Relaxed structures: R-3m Ti8C5(01-12) on Pm-3m SrTiO3(100)

2 cells of Ti8C5(01-12) on 5 of SrTiO3(100), with [20-2-1] along [012]; the film is strained by +1.6% and +0.9% in the plane and −1.1% along its normal. The learned potential PET-MAD placed the film on the substrate, for up to three pairs of terminations. DFT then relaxed up to 6 Å on each side of the interface, with the rest of the substrate held and the rest of the film rigid, and the same atoms of each slab alone.

The interface (30 C, 75 O, 25 Sr and 73 Ti atoms), relaxed in r2SCAN+rVV10:
203
Lattice="3.902 7.804 0 -7.804 3.902 0 0 0 44.8" pbc="T T F"
O -1.954 1.948 7.207
O -5.856 5.85 7.207
O -1.954 5.85 7.207
O 1.948 5.85 7.207
O -1.954 9.752 7.207
Sr -7.8 3.904 7.416
Sr -3.898 3.904 7.416
Sr 0.004 3.904 7.416
Sr -3.898 7.806 7.416
Sr 0.004 7.806 7.416
Ti -1.95 1.952 9.108
Ti -5.852 5.854 9.108
Ti -1.95 5.854 9.108
Ti 1.952 5.854 9.108
Ti -1.95 9.756 9.108
O -0.001 1.949 9.153
O -5.854 3.9 9.152
O -1.952 3.9 9.152
O 1.95 3.9 9.152
O -3.903 5.851 9.153
O -0.001 5.851 9.153
O -1.952 7.802 9.152
O 1.95 7.802 9.152
O -3.903 9.753 9.153
O -0.001 9.753 9.153
O -1.952 1.949 11.119
O -5.854 5.851 11.119
O -1.952 5.851 11.119
O 1.95 5.851 11.119
O -1.952 9.753 11.119
Sr -7.802 3.903 11.161
Sr -3.9 3.903 11.161
Sr 0.002 3.903 11.161
Sr -3.9 7.805 11.161
Sr 0.002 7.805 11.161
O -3.902 1.951 13.054
Ti -1.951 1.951 13.054
O 0 1.951 13.054
O -5.853 3.902 13.054
O -1.951 3.902 13.054
O 1.951 3.902 13.054
Ti -5.853 5.853 13.054
O -3.902 5.853 13.054
Ti -1.951 5.853 13.054
O 0 5.853 13.054
Ti 1.951 5.853 13.054
O -1.951 7.804 13.054
O 1.951 7.804 13.054
O -3.902 9.755 13.054
Ti -1.951 9.755 13.054
Sr 0 0 15.005
O -1.951 1.951 15.005
Sr -3.902 3.902 15.005
Sr 0 3.902 15.005
O -5.853 5.853 15.005
O -1.951 5.853 15.005
O 1.951 5.853 15.005
Sr -3.902 7.804 15.005
Sr 0 7.804 15.005
O -1.951 9.755 15.005
O -3.902 1.951 16.956
Ti -1.951 1.951 16.956
O 0 1.951 16.956
O -5.853 3.902 16.956
O -1.951 3.902 16.956
O 1.951 3.902 16.956
Ti -5.853 5.853 16.956
O -3.902 5.853 16.956
Ti -1.951 5.853 16.956
O 0 5.853 16.956
Ti 1.951 5.853 16.956
O -1.951 7.804 16.956
O 1.951 7.804 16.956
O -3.902 9.755 16.956
Ti -1.951 9.755 16.956
Sr 0 0 18.907
O -1.951 1.951 18.907
Sr -3.902 3.902 18.907
Sr 0 3.902 18.907
O -5.853 5.853 18.907
O -1.951 5.853 18.907
O 1.951 5.853 18.907
Sr -3.902 7.804 18.907
Sr 0 7.804 18.907
O -1.951 9.755 18.907
O -3.908 1.97 20.808
O -5.867 3.89 20.811
Ti -1.903 5.866 20.849
O -1.934 7.81 20.809
O -3.892 9.732 20.819
Ti -1.95 9.752 20.826
Ti -1.964 1.993 20.869
O -0.024 1.971 20.879
O -1.938 3.937 20.878
Ti -5.891 5.835 20.863
O 0.029 5.836 20.862
Ti 1.966 5.81 20.878
O -5.858 7.77 20.892
O 1.957 7.808 20.928
O -3.898 5.853 20.959
Sr -3.986 3.951 22.636
Sr 3.836 7.714 22.629
Sr -3.806 7.755 22.648
Sr 0.083 7.898 22.626
O -2.126 2.111 22.842
Sr 0.016 3.887 22.768
O 2.101 5.725 22.847
O -1.754 6.039 22.848
O -1.945 9.736 22.819
O -6.018 5.654 22.855
O -0.457 1.806 24.845
O -2.069 4.39 24.797
Ti -6.369 5.498 24.801
Ti -1.412 6.191 24.78
O -5.731 7.337 24.775
O 0.003 9.091 24.829
O -3.86 10.413 24.816
Ti -2.285 2.474 24.857
O -5.222 3.894 24.865
Ti 2.326 5.358 24.873
O 0.479 6.079 24.922
O -2.525 7.76 24.905
Ti -1.945 9.78 24.851
Ti -0.002 8.887 26.782
C -2.856 2.775 26.916
Ti -2.02 4.651 26.929
O -6.717 4.906 26.888
O -3.928 5.841 26.913
Ti -5.815 7.01 26.858
Ti -3.009 7.806 26.945
C -4.928 8.898 26.911
C -1.917 9.72 26.917
Ti -3.804 10.627 26.885
Ti -0.754 2.018 27.007
Ti -4.831 3.862 26.99
C 0.026 3.887 27.012
Ti 0.811 5.777 27.005
Ti -2.858 2.946 29.018
C -2.933 7.804 29.031
Ti -4.87 8.885 28.994
Ti -2.009 9.759 29.008
C -0.946 1.951 29.089
C -4.859 3.862 29.053
Ti -0.074 3.946 29.082
Ti -6.856 4.804 29.06
C -1.963 4.866 29.076
Ti -3.818 5.815 29.051
C 0.964 5.849 29.094
Ti -1.001 6.767 29.098
Ti 2.005 7.775 29.096
C -3.896 10.735 29.054
Ti -0.931 1.861 31.189
Ti -4.916 4.022 31.177
C -6.823 4.884 31.187
Ti -2.003 4.983 31.172
C -3.914 5.876 31.177
Ti 0.935 5.978 31.193
Ti -5.828 6.755 31.197
C -0.989 6.85 31.188
Ti -2.907 7.721 31.178
C 1.951 7.823 31.184
Ti 0.022 8.718 31.222
Ti -3.93 10.831 31.162
C -0.985 1.981 33.32
Ti -2.975 2.905 33.339
C -4.888 3.942 33.313
Ti 0.051 3.91 33.338
Ti -6.805 4.974 33.279
Ti -3.977 5.934 33.28
C 0.965 5.893 33.313
C -5.867 6.865 33.31
Ti -0.952 6.925 33.279
C -2.936 7.834 33.32
Ti 1.876 7.885 33.28
Ti -4.926 8.757 33.339
C -0.014 8.816 33.31
Ti -1.9 9.763 33.338
Ti -1.024 2.092 35.422
C -2.944 2.982 35.432
Ti -4.868 3.87 35.415
C -0.02 3.957 35.431
Ti -1.943 4.848 35.414
Ti 0.985 5.821 35.415
Ti -5.903 6.976 35.411
Ti -2.975 7.945 35.422
C -4.895 8.835 35.432
Ti -0.05 8.927 35.411
C -1.971 9.81 35.431
Ti -3.894 10.701 35.414
Ti -2.907 3.072 37.483
Ti -0.106 4.006 37.482
Ti -6.89 4.854 37.456
Ti -3.838 5.872 37.456
Ti -1.037 6.804 37.456
Ti 2.015 7.823 37.456
Ti -4.858 8.925 37.483
Ti -2.057 9.859 37.482
C -0.985 1.982 37.619
C -4.907 3.985 37.625
C -1.976 4.946 37.56
C 0.946 5.936 37.625
C -2.936 7.835 37.619
C -3.927 10.799 37.56

The strained slab of R-3m Ti8C5(01-12) alone (30 C and 48 Ti atoms), relaxed in r2SCAN+rVV10:
78
Lattice="3.902 7.804 0 -7.804 3.902 0 0 0 24" pbc="T T F"
C -2.914 2.876 6.619
C 0.037 3.86 6.619
C -4.865 8.729 6.619
C -1.914 9.713 6.619
Ti -0.988 2.018 6.794
Ti -4.819 3.756 6.796
Ti -1.886 4.711 6.755
Ti 1.034 5.707 6.797
Ti -5.881 6.941 6.775
Ti -2.939 7.871 6.794
Ti -0.028 8.892 6.775
Ti -3.837 10.564 6.755
C -0.959 1.931 8.807
Ti -2.876 2.958 8.817
C -4.856 3.866 8.809
Ti -0.043 3.902 8.817
Ti -6.847 4.772 8.826
C -1.931 4.846 8.826
Ti -3.807 5.786 8.826
C 0.997 5.816 8.81
Ti -0.994 6.723 8.826
Ti 2.046 7.737 8.826
C -2.91 7.784 8.807
Ti -4.827 8.812 8.817
Ti -1.994 9.755 8.817
C -3.882 10.699 8.826
Ti -0.927 1.837 10.935
Ti -4.9 4.002 10.934
C -6.817 4.873 10.936
Ti -1.968 4.956 10.907
C -3.892 5.85 10.937
Ti 0.953 5.953 10.934
C -0.964 6.824 10.936
Ti -2.878 7.69 10.935
C 1.961 7.801 10.937
Ti -3.919 10.809 10.907
Ti -5.815 6.74 10.967
Ti 0.038 8.691 10.967
Ti -6.79 4.952 13.032
Ti -3.962 5.912 13.033
Ti -0.937 6.903 13.032
Ti 1.891 7.863 13.033
C -0.97 1.959 13.073
Ti -2.96 2.882 13.092
C -4.873 3.921 13.066
Ti 0.066 3.888 13.091
C 0.98 5.871 13.066
C -5.851 6.843 13.063
C -2.921 7.812 13.073
Ti -4.911 8.735 13.092
C 0.001 8.794 13.063
Ti -1.885 9.741 13.091
Ti -1.009 2.07 15.175
C -2.929 2.96 15.185
Ti -4.853 3.848 15.168
C -0.005 3.935 15.184
Ti -1.928 4.826 15.167
Ti 1 5.799 15.168
Ti -5.888 6.954 15.164
Ti -2.96 7.923 15.175
C -4.88 8.813 15.185
Ti -0.035 8.905 15.164
C -1.956 9.788 15.184
Ti -3.879 10.679 15.167
Ti -2.892 3.05 17.236
Ti -0.091 3.984 17.235
Ti -6.875 4.832 17.209
Ti -3.823 5.85 17.209
Ti -1.022 6.782 17.209
Ti 2.03 7.801 17.209
Ti -4.843 8.903 17.236
Ti -2.042 9.838 17.235
C -1.961 4.924 17.313
C -3.912 10.777 17.313
C -0.97 1.96 17.372
C -4.892 3.963 17.378
C 0.961 5.914 17.378
C -2.921 7.813 17.372

The interface (30 C, 75 O, 25 Sr and 73 Ti atoms), relaxed in r2SCAN+rVV10:
203
Lattice="3.902 7.804 0 -7.804 3.902 0 0 0 44.8" pbc="T T F"
O -1.954 1.948 7.197
O -5.856 5.85 7.197
O -1.954 5.85 7.197
O 1.948 5.85 7.197
O -1.954 9.752 7.197
Sr -7.8 3.904 7.405
Sr -3.898 3.904 7.405
Sr 0.004 3.904 7.405
Sr -3.898 7.806 7.405
Sr 0.004 7.806 7.405
O -0.001 1.949 9.143
Ti -1.95 1.952 9.098
O -5.854 3.9 9.142
O -1.952 3.9 9.142
O 1.95 3.9 9.142
Ti -5.852 5.854 9.098
O -3.903 5.851 9.143
Ti -1.95 5.854 9.098
O -0.001 5.851 9.143
Ti 1.952 5.854 9.098
O -1.952 7.802 9.142
O 1.95 7.802 9.142
O -3.903 9.753 9.143
Ti -1.95 9.756 9.098
O -0.001 9.753 9.143
O -1.952 1.949 11.108
O -5.854 5.851 11.108
O -1.952 5.851 11.108
O 1.95 5.851 11.108
O -1.952 9.753 11.108
Sr -7.802 3.903 11.151
Sr -3.9 3.903 11.151
Sr 0.002 3.903 11.151
Sr -3.9 7.805 11.151
Sr 0.002 7.805 11.151
O -3.902 1.951 13.043
Ti -1.951 1.951 13.043
O 0 1.951 13.043
O -5.853 3.902 13.043
O -1.951 3.902 13.043
O 1.951 3.902 13.043
Ti -5.853 5.853 13.043
O -3.902 5.853 13.043
Ti -1.951 5.853 13.043
O 0 5.853 13.043
Ti 1.951 5.853 13.043
O -1.951 7.804 13.043
O 1.951 7.804 13.043
O -3.902 9.755 13.043
Ti -1.951 9.755 13.043
Sr 0 0 14.994
O -1.951 1.951 14.994
Sr -3.902 3.902 14.994
Sr 0 3.902 14.994
O -5.853 5.853 14.994
O -1.951 5.853 14.994
O 1.951 5.853 14.994
Sr -3.902 7.804 14.994
Sr 0 7.804 14.994
O -1.951 9.755 14.994
O -3.902 1.951 16.945
Ti -1.951 1.951 16.945
O 0 1.951 16.945
O -5.853 3.902 16.945
O -1.951 3.902 16.945
O 1.951 3.902 16.945
Ti -5.853 5.853 16.945
O -3.902 5.853 16.945
Ti -1.951 5.853 16.945
O 0 5.853 16.945
Ti 1.951 5.853 16.945
O -1.951 7.804 16.945
O 1.951 7.804 16.945
O -3.902 9.755 16.945
Ti -1.951 9.755 16.945
Sr 0 0 18.896
O -1.951 1.951 18.896
Sr -3.902 3.902 18.896
Sr 0 3.902 18.896
O -5.853 5.853 18.896
O -1.951 5.853 18.896
O 1.951 5.853 18.896
Sr -3.902 7.804 18.896
Sr 0 7.804 18.896
O -1.951 9.755 18.896
O -3.914 1.977 20.777
O -5.876 3.89 20.777
O -1.925 7.817 20.778
O -3.888 9.732 20.777
Ti -1.952 9.757 20.797
Ti -1.964 2.012 20.876
O -0.046 1.968 20.857
O -1.933 3.95 20.859
Ti -5.913 5.841 20.876
O 0.048 5.838 20.856
Ti 1.964 5.793 20.875
Ti -1.891 5.867 20.875
O -5.867 7.758 20.854
O -3.898 5.855 20.953
O 1.951 7.805 20.955
Sr -4.033 3.972 22.593
Sr -3.77 7.736 22.595
Sr 3.831 7.678 22.595
Sr 0.067 7.939 22.593
O -2.189 2.187 22.826
Sr 0.007 3.902 22.839
O -6.081 5.62 22.821
O 2.19 5.614 22.823
O -1.708 6.095 22.828
O -1.951 9.756 22.801
O -5.135 3.872 24.831
O -2.67 7.827 24.843
O -0.031 9.033 24.848
Ti -1.972 9.793 24.844
O -3.873 10.463 24.827
O -0.605 1.873 24.864
Ti -2.396 2.601 24.879
O -2.02 4.513 24.868
Ti 2.398 5.223 24.885
Ti -6.483 5.394 24.882
O 0.614 5.923 24.867
Ti -1.304 6.293 24.881
O -5.784 7.197 24.868
Ti -2.898 7.79 26.814
Ti 0.019 8.808 26.81
Ti -0.809 1.946 26.925
C -2.861 2.797 26.944
Ti -4.912 3.892 26.917
C -6.728 4.944 26.931
C -1.086 6.787 26.937
Ti -5.85 6.976 26.936
C -4.924 8.859 26.922
C -1.947 9.732 26.912
Ti -3.898 10.694 26.918
Ti -1.938 4.706 26.986
Ti 0.819 5.85 26.988
O -3.917 5.905 27.005
O 1.919 7.821 26.99
C 0.012 3.859 27.088
Ti -3.884 5.745 29.045
Ti 1.983 7.725 29.045
Ti -1.987 9.833 29.005
C -3.898 10.737 29.044
Ti -2.972 3.003 29.081
C -4.88 3.877 29.053
Ti -0.044 4.008 29.11
Ti -6.781 4.776 29.065
C -1.966 4.855 29.094
C 0.941 5.879 29.087
Ti -0.988 6.727 29.077
Ti -4.936 8.914 29.06
Ti -3.981 10.786 31.149
Ti -1.027 1.89 31.201
C -2.947 2.944 31.194
Ti -4.862 3.987 31.158
C -6.841 4.894 31.187
Ti -2.05 4.933 31.176
C -3.924 5.874 31.195
Ti 0.993 5.957 31.168
Ti -5.793 6.81 31.195
C -1.001 6.852 31.197
Ti -2.984 7.755 31.209
C 1.936 7.826 31.197
C -4.896 8.808 31.187
Ti 0.052 8.762 31.212
C -1.003 1.995 33.312
Ti -2.919 2.868 33.312
Ti -6.891 5.029 33.319
Ti -3.959 5.989 33.291
C -5.88 6.872 33.311
Ti -1.038 6.98 33.319
C -2.954 7.848 33.312
Ti 1.894 7.94 33.291
Ti -4.87 8.721 33.312
C -0.027 8.823 33.311
Ti 0.001 3.861 33.35
Ti -1.95 9.714 33.35
Ti -0.976 2.076 35.408
C -2.965 3.004 35.436
Ti -4.943 3.904 35.406
C -0.034 3.967 35.442
C -6.857 4.919 35.434
Ti -1.924 4.908 35.406
Ti 0.91 5.855 35.406
Ti -5.953 6.92 35.407
C -1.004 6.87 35.434
Ti -2.927 7.929 35.408
C -4.916 8.857 35.436
Ti -0.1 8.871 35.407
C -1.985 9.82 35.442
Ti -3.875 10.761 35.406
Ti -2.995 3.094 37.438
Ti -6.831 4.841 37.435
Ti -3.894 5.791 37.427
Ti -0.978 6.792 37.435
Ti 1.958 7.742 37.427
Ti -4.946 8.947 37.438
Ti -0.073 4.085 37.501
Ti -2.024 9.938 37.501
C -4.913 3.973 37.637
C -1.993 4.947 37.638
C 0.94 5.924 37.637
C -3.944 10.8 37.638

The strained slab of R-3m Ti8C5(01-12) alone (30 C and 48 Ti atoms), relaxed in r2SCAN+rVV10:
78
Lattice="3.902 7.804 0 -7.804 3.902 0 0 0 24" pbc="T T F"
C -2.912 2.866 6.62
C -6.84 4.894 6.613
C -0.987 6.845 6.613
C -4.863 8.719 6.62
C 0.001 3.881 6.662
C -1.95 9.735 6.662
Ti -0.927 2.026 6.765
Ti -4.921 3.808 6.755
Ti -1.871 4.824 6.755
Ti 0.932 5.759 6.755
Ti -5.947 6.856 6.765
Ti -2.878 7.879 6.765
Ti -0.094 8.807 6.765
Ti -3.822 10.678 6.755
Ti -2.959 3.008 8.805
C -4.881 3.896 8.804
Ti -0.033 3.984 8.82
Ti -6.801 4.777 8.805
C -1.955 4.871 8.805
Ti -3.872 5.747 8.823
C 0.972 5.847 8.804
Ti -0.948 6.728 8.805
Ti 1.981 7.698 8.823
Ti -4.91 8.861 8.805
Ti -1.984 9.837 8.82
C -3.906 10.724 8.805
C -2.938 2.945 10.928
Ti -4.855 3.984 10.901
C -6.839 4.891 10.924
Ti -2.028 4.926 10.901
C -3.913 5.87 10.933
Ti 0.998 5.934 10.901
C -0.986 6.842 10.924
C 1.94 7.821 10.933
C -4.889 8.798 10.928
Ti -3.979 10.779 10.901
Ti -1.023 1.901 10.96
Ti -5.795 6.813 10.96
Ti -2.974 7.753 10.96
Ti 0.058 8.764 10.96
Ti -3.95 5.98 13.033
Ti 1.903 7.931 13.033
C -0.993 1.986 13.054
Ti -2.91 2.859 13.054
Ti 0.01 3.852 13.092
Ti -6.881 5.02 13.061
C -5.87 6.863 13.053
Ti -1.028 6.971 13.061
C -2.944 7.839 13.054
Ti -4.861 8.712 13.054
C -0.017 8.814 13.053
Ti -1.941 9.705 13.092
Ti -0.966 2.067 15.149
Ti -4.934 3.895 15.148
Ti -1.914 4.899 15.147
Ti 0.919 5.846 15.148
Ti -5.943 6.911 15.148
Ti -2.917 7.92 15.149
Ti -0.09 8.862 15.148
Ti -3.865 10.752 15.147
C -2.956 2.995 15.177
C -0.025 3.958 15.184
C -6.847 4.91 15.176
C -0.994 6.861 15.176
C -4.907 8.848 15.177
C -1.976 9.811 15.184
Ti -2.985 3.085 17.18
Ti -0.063 4.076 17.242
Ti -6.821 4.832 17.177
Ti -3.885 5.783 17.169
Ti -0.968 6.783 17.177
Ti 1.968 7.734 17.169
Ti -4.936 8.938 17.18
Ti -2.014 9.929 17.242
C -4.903 3.964 17.378
C -1.983 4.939 17.379
C 0.95 5.915 17.378
C -3.934 10.791 17.379
